Relaxed crystal structures

CdZn3Te4 (P-43m), relaxed in HSEsol:
{"group": "P-43m", "cell": {"a": 6.173}, "sites": [["Cd", "1a", 0, 0, 0], ["Zn", "3c", 0, 0.5, 0.5], ["Te", "4e", 0.2591, 0.2591, 0.2591]]}

CdZnP4 (P41), relaxed in HSEsol:
{"group": "P4_1", "cell": {"a": 5.149, "c": 19.01}, "sites": [["Cd", "4a", 0.3645, 0.3637, 0.046], ["Zn", "4a", 0.8692, 0.829, -0.0523], ["P", "4a", 0.7135, 0.7096, 0.0607], ["P", "4a", 0.1989, 0.1585, -0.0642], ["P", "4a", 0.5358, 1.009, 0.1271], ["P", "4a", 0.5265, -0.0051, -0.1248]]}

CdZnP4 (Pc), relaxed in HSEsol:
{"group": "Pc", "cell": {"a": 5.071, "b": 5.225, "c": 9.517, "beta": 91.12}, "sites": [["Cd", "2a", 0.2606, 0.8587, 0.158], ["Zn", "2a", 0.7579, 0.6608, 0.8555], ["P", "2a", 0.6093, 0.2042, 0.1294], ["P", "2a", 0.0899, 0.3331, 0.8789], ["P", "2a", 0.9018, 0.028, 0.9937], ["P", "2a", 0.4212, 0.4971, 0.0029]]}

CdZnP4 (C2), relaxed in HSEsol:
{"group": "C2", "cell": {"a": 5.837, "b": 8.836, "c": 5.023, "beta": 92.14}, "sites": [["Zn", "2a", 0, 0.232, 0], ["Cd", "2b", 0, 0.8149, 0.5], ["P", "4c", 0.3612, 0.1248, 0.1403], ["P", "4c", 0.3723, 0.9072, 0.3335]]}

CdP2 (C2221), relaxed in HSEsol:
{"group": "C222_1", "cell": {"a": 6.058, "b": 8.967, "c": 5.113}, "sites": [["Cd", "4b", 0, 0.2027, 0.25], ["P", "8c", 0.1283, 0.3941, 0.9003]]}

CdZnP4 (Cc), relaxed in r2SCAN:
{"group": "Cc", "cell": {"a": 7.412, "b": 7.267, "c": 10.933, "beta": 115.93}, "sites": [["Cd", "4a", 0.169, 0.1998, 0.15], ["Zn", "4a", 0.332, 0.363, 0.858], ["P", "4a", 0.1523, 0.5572, 0.1227], ["P", "4a", 0.3002, 0.6141, 0.9914], ["P", "4a", 0.3352, 0.11, -0.0005], ["P", "4a", 0.1747, 0.8648, 0.8794]]}

CdZnP4 (Pna21), relaxed in HSEsol:
{"group": "Pna2_1", "cell": {"a": 19.335, "b": 5.221, "c": 5.041}, "sites": [["Cd", "4a", 0.0512, 0.7722, 0.26], ["Zn", "4a", 0.2012, 0.5874, 0.7593], ["P", "4a", 0.0703, 0.1242, 0.6098], ["P", "4a", 0.1353, 0.9476, 0.9102], ["P", "4a", 0.1296, 0.4169, 0.4151], ["P", "4a", 0.1939, 0.2533, 0.094]]}

CdZnP4 (Pc), relaxed in HSEsol:
{"group": "Pc", "cell": {"a": 5.042, "b": 5.252, "c": 19.297, "beta": 88.67}, "sites": [["Cd", "2a", 0.26, 0.5449, 0.051], ["Zn", "2a", 0.7547, 0.3582, 0.1992], ["P", "2a", 0.6135, 0.8967, 0.064], ["P", "2a", 0.8999, 0.724, 0.1326], ["P", "2a", 0.4195, 0.1891, 0.1249], ["P", "2a", 0.0876, 0.0298, 0.1879], ["Zn", "2a", 0.7528, 0.9684, 0.946], ["Cd", "2a", 0.2557, 0.1643, 0.7966], ["P", "2a", 0.0865, 0.6414, 0.9337], ["P", "2a", 0.4167, 0.804, 0.8718], ["P", "2a", 0.8961, 0.3336, 0.8796], ["P", "2a", 0.6055, 0.5086, 0.8111]]}

ZnBeTe2 (I-42d), relaxed in HSEsol:
{"group": "I-42d", "cell": {"a": 5.846, "c": 11.573}, "sites": [["Zn", "4a", 0, 0, 0], ["Be", "4b", 0, 0, 0.5], ["Te", "8d", 0.2774, 0.25, 0.125]]}

CdP2 (Pna21), relaxed in HSEsol:
{"group": "Pna2_1", "cell": {"a": 9.833, "b": 5.381, "c": 5.156}, "sites": [["Cd", "4a", 0.152, 0.0993, 0], ["P", "4a", 0.0059, 0.7268, 0.1493], ["P", "4a", 0.1204, 0.4396, 0.3444]]}

CdZnP4 (C2221), relaxed in HSEsol:
{"group": "C222_1", "cell": {"a": 8.498, "b": 8.412, "c": 6.162}, "sites": [["Cd", "4a", 0.0665, 0, 0], ["Zn", "4b", 0, 0.4351, 0.25], ["P", "8c", 0.2747, 0.1197, 0.2509], ["P", "8c", 0.3795, 0.2583, -0.0133]]}

CdZnS4 (P21/c), relaxed in HSEsol:
{"group": "P2_1/c", "cell": {"a": 6.077, "b": 6.081, "c": 6.078, "beta": 89.33}, "sites": [["Cd", "2a", 0, 0, 0], ["Zn", "2d", 0.5, 0, 0.5], ["S", "4e", 0.4165, 0.3939, 0.3974], ["S", "4e", 0.1121, 0.5882, 0.9074]]}
